Relaxed surfaces of Nb5Rh6Sb6 (Cm)

Miller indices refer to the conventional cell with roughly a = 7.6 Å, b = 13.1 Å, c = 7.6 Å, beta = 109.5°. A slab's termination, or an adsorbate's site, needn't be the most stable one. Unless it was free, the lattice is the bulk crystal's, which may come from another functional.

A (010) slab (10 Nb, 12 Rh and 12 Sb atoms), relaxed in RPBE with the first 11 atoms held:
34
Lattice="7.6023 0 0 2.537 7.1758 0 0 0 25.9284" pbc="T T F"
Rh 2.628 4.551 11.62
Rh 5.071 0.895 11.789
Nb 5.072 3.604 11.766
Nb 2.553 7.173 11.798
Sb 2.527 1.884 11.936
Sb 7.645 5.326 11.857
Rh 1.264 0.706 13.993
Sb 6.404 1.846 13.993
Rh 6.161 4.546 13.993
Sb 3.63 5.253 13.993
Nb 6.322 7.151 13.993
Sb 2.414 1.689 7.193
Sb 7.407 5.235 7.27
Rh 2.489 4.32 7.506
Rh 4.913 0.881 7.574
Nb 4.991 3.513 7.593
Nb 1.294 3.601 9.516
Sb 3.776 5.529 9.452
Nb 3.813 0.01 9.576
Sb 6.431 1.717 9.556
Rh 1.396 0.992 9.705
Rh 6.279 4.446 9.661
Sb 2.517 1.891 16.054
Sb 7.698 5.321 16.052
Rh 5.047 0.872 16.163
Nb 5.078 3.598 16.253
Nb 2.554 7.168 16.258
Rh 2.63 4.543 16.372
Rh 1.352 0.946 18.201
Rh 6.421 4.536 18.199
Nb 6.34 7.167 18.22
Nb 1.282 3.588 18.306
Sb 6.263 1.736 18.579
Sb 3.786 5.361 18.702

A (010) slab with H added as an adsorbate (1 H, 10 Nb, 12 Rh and 12 Sb atoms), relaxed in RPBE with the first 22 atoms held:
35
Lattice="7.6023 0 0 2.537 7.1758 0 0 0 25.9284" pbc="T T F"
Sb 2.414 1.689 5.943
Sb 7.407 5.235 6.02
Rh 4.913 0.881 6.324
Nb 4.991 3.513 6.343
Rh 2.489 4.32 6.256
Sb 3.776 5.529 8.202
Nb 3.813 0.01 8.326
Sb 6.431 1.717 8.306
Nb 1.294 3.601 8.266
Rh 6.279 4.446 8.411
Rh 1.396 0.992 8.455
Rh 2.628 4.551 10.37
Rh 5.071 0.895 10.539
Nb 5.072 3.604 10.516
Nb 2.553 7.173 10.548
Sb 7.645 5.326 10.607
Sb 2.527 1.884 10.686
Rh 1.264 0.706 12.743
Sb 6.404 1.846 12.743
Rh 6.161 4.546 12.743
Sb 3.63 5.253 12.743
Nb 6.322 7.151 12.743
Sb 2.5 1.891 14.802
Sb 7.7 5.333 14.801
Rh 5.034 0.879 14.913
Nb 5.074 3.6 14.999
Nb 2.567 7.162 15.014
Rh 2.634 4.544 15.118
Rh 6.414 4.563 16.948
Rh 1.365 0.946 16.987
Nb 6.339 7.159 16.979
Nb 1.287 3.607 17.075
Sb 6.251 1.746 17.303
Sb 3.775 5.368 17.445
H 2.022 2.155 18.195

A (010) slab with H added as an adsorbate (1 H, 10 Nb, 12 Rh and 12 Sb atoms), relaxed in RPBE with the first 23 atoms held:
35
Lattice="7.6023 0 0 2.537 7.1758 0 0 0 25.9284" pbc="T T F"
Sb 3.786 5.361 5.976
Sb 6.263 1.736 6.1
Nb 1.282 3.588 6.372
Rh 1.352 0.946 6.478
Rh 6.421 4.536 6.48
Nb 6.34 7.167 6.458
Rh 2.63 4.543 8.307
Nb 5.078 3.598 8.425
Nb 2.554 7.168 8.42
Rh 5.047 0.872 8.516
Sb 2.517 1.891 8.625
Sb 7.698 5.321 8.627
Rh 1.264 0.706 10.686
Sb 6.404 1.846 10.686
Rh 6.161 4.546 10.686
Sb 3.63 5.253 10.686
Nb 6.322 7.151 10.686
Sb 2.527 1.884 12.743
Sb 7.645 5.326 12.821
Rh 5.071 0.895 12.89
Nb 5.072 3.604 12.912
Nb 2.553 7.173 12.88
Rh 2.628 4.551 13.058
Rh 1.396 0.977 14.966
Rh 6.288 4.461 15.019
Nb 3.826 0.01 15.109
Sb 6.431 1.728 15.114
Nb 1.277 3.602 15.159
Sb 3.78 5.513 15.22
Rh 4.937 0.903 17.12
Nb 5.002 3.568 17.158
Rh 2.504 4.303 17.178
Sb 2.445 1.694 17.408
Sb 7.45 5.276 17.396
H 4.033 4.562 18.413
